Relaxed point defects in GaN (F-43m)

Each is one defect in a periodic cell, named by the atoms that it adds and removes. Nearby atoms may have rearranged, and its site needn't be the most stable one. Unless it was free, the lattice is the bulk crystal's, which may come from another functional.

Si in place of one Ga atom (Ga63N64Si, charge +1), relaxed in r2SCAN:
128
Lattice="-8.9956 0 8.9956 0 8.9956 8.9956 -8.9956 8.9956 0" pbc="T T T"
Ga -2.242 2.242 0.017
Ga -4.498 4.498 0.002
Ga -6.754 6.754 0.017
Si -8.996 8.995 0.002
Ga -2.242 0.019 2.242
Ga -0.018 2.242 2.241
Ga -8.978 6.754 2.242
Ga -6.754 8.979 2.242
Ga -4.501 2.251 2.25
Ga -6.745 4.495 2.25
Ga -2.251 4.501 2.25
Ga -4.495 6.745 2.25
N -3.372 3.372 3.372
N -5.623 5.623 3.372
N -7.874 7.875 3.372
N -10.116 10.116 3.373
Ga -4.498 0.002 4.498
Ga -6.746 2.251 4.495
Ga -2.25 2.25 4.501
Ga -8.994 4.498 4.498
Ga -4.498 4.498 4.498
Ga -0.002 4.498 4.498
Ga -6.745 6.745 4.501
Ga -2.251 6.745 4.495
Ga -11.241 6.751 4.5
Ga -8.995 8.996 4.509
Ga -4.498 8.994 4.498
Ga -6.751 11.241 4.5
N -5.624 3.372 5.624
N -7.873 5.623 5.623
N -3.372 5.623 5.624
N -10.12 7.871 5.624
N -5.623 7.873 5.623
N -12.368 10.118 5.623
N -7.871 10.12 5.624
N -10.118 12.368 5.623
Ga -4.495 2.25 6.746
Ga -6.745 4.501 6.746
Ga -2.25 4.495 6.745
Ga -8.995 6.75 6.749
Ga -4.501 6.745 6.745
Ga -11.242 8.997 6.749
Ga -6.749 8.995 6.749
Ga -8.996 11.242 6.749
Ga -4.5 11.241 6.75
Ga -6.754 0.017 6.753
Ga -8.979 2.242 6.754
Ga -11.241 4.501 6.75
Ga -13.491 6.751 6.75
Ga -0.017 6.754 6.753
Ga -2.242 8.979 6.754
Ga -6.751 13.492 6.75
N -7.875 3.372 7.875
N -10.12 5.624 7.871
N -5.623 5.623 7.873
N -12.367 7.871 7.871
N -7.872 7.872 7.872
N -3.372 7.875 7.874
N -14.619 10.116 7.875
N -10.12 10.12 7.872
N -5.624 10.12 7.871
N -12.368 12.368 7.873
N -7.871 12.367 7.871
N -10.116 14.619 7.875
Ga -6.754 2.242 8.978
Ga -8.996 4.509 8.995
Ga -4.498 4.498 8.993
Ga -11.242 6.749 8.996
Ga -6.749 6.75 8.995
Ga -2.242 6.754 8.978
Ga -13.482 8.995 8.996
Ga -8.996 8.996 8.996
Ga -4.509 8.996 8.995
Ga -11.242 11.242 8.995
Ga -6.749 11.243 8.996
Ga -8.995 13.483 8.996
N -16.963 10.024 10.023
N -10.026 16.962 10.025
N -10.116 3.372 10.116
N -12.369 5.623 10.118
N -7.872 5.624 10.12
N -14.619 7.875 10.116
N -10.12 7.872 10.119
N -5.624 7.872 10.12
N -12.367 10.12 10.12
N -7.872 10.12 10.119
N -3.372 10.116 10.115
N -14.633 12.354 10.117
N -10.12 12.367 10.12
N -5.623 12.369 10.118
N -12.354 14.633 10.117
N -7.875 14.619 10.116
Ga -6.751 4.501 11.241
Ga -8.997 6.749 11.242
Ga -4.5 6.751 11.241
Ga -11.242 8.995 11.242
Ga -6.749 8.997 11.242
Ga -13.491 11.241 11.241
Ga -8.995 11.242 11.242
Ga -11.241 13.492 11.241
N -10.118 5.623 12.368
N -12.368 7.873 12.368
N -7.872 7.872 12.367
N -14.633 10.117 12.354
N -10.12 10.12 12.367
N -5.623 10.118 12.368
N -16.87 12.354 12.354
N -12.368 12.369 12.368
N -7.873 12.368 12.368
N -14.619 14.619 12.368
N -10.117 14.633 12.354
N -12.354 16.87 12.354
Ga -6.751 6.751 13.491
Ga -8.996 8.996 13.482
Ga -11.241 11.241 13.491
Ga -13.494 13.494 13.493
N -10.116 7.875 14.619
N -12.354 10.117 14.633
N -7.876 10.116 14.619
N -14.619 12.369 14.618
N -10.117 12.354 14.633
N -16.87 14.633 14.632
N -12.368 14.619 14.618
N -14.633 16.87 14.632
N -12.354 12.354 16.87
N -14.633 14.633 16.869
N -10.023 10.023 16.964
N -16.963 16.964 16.963
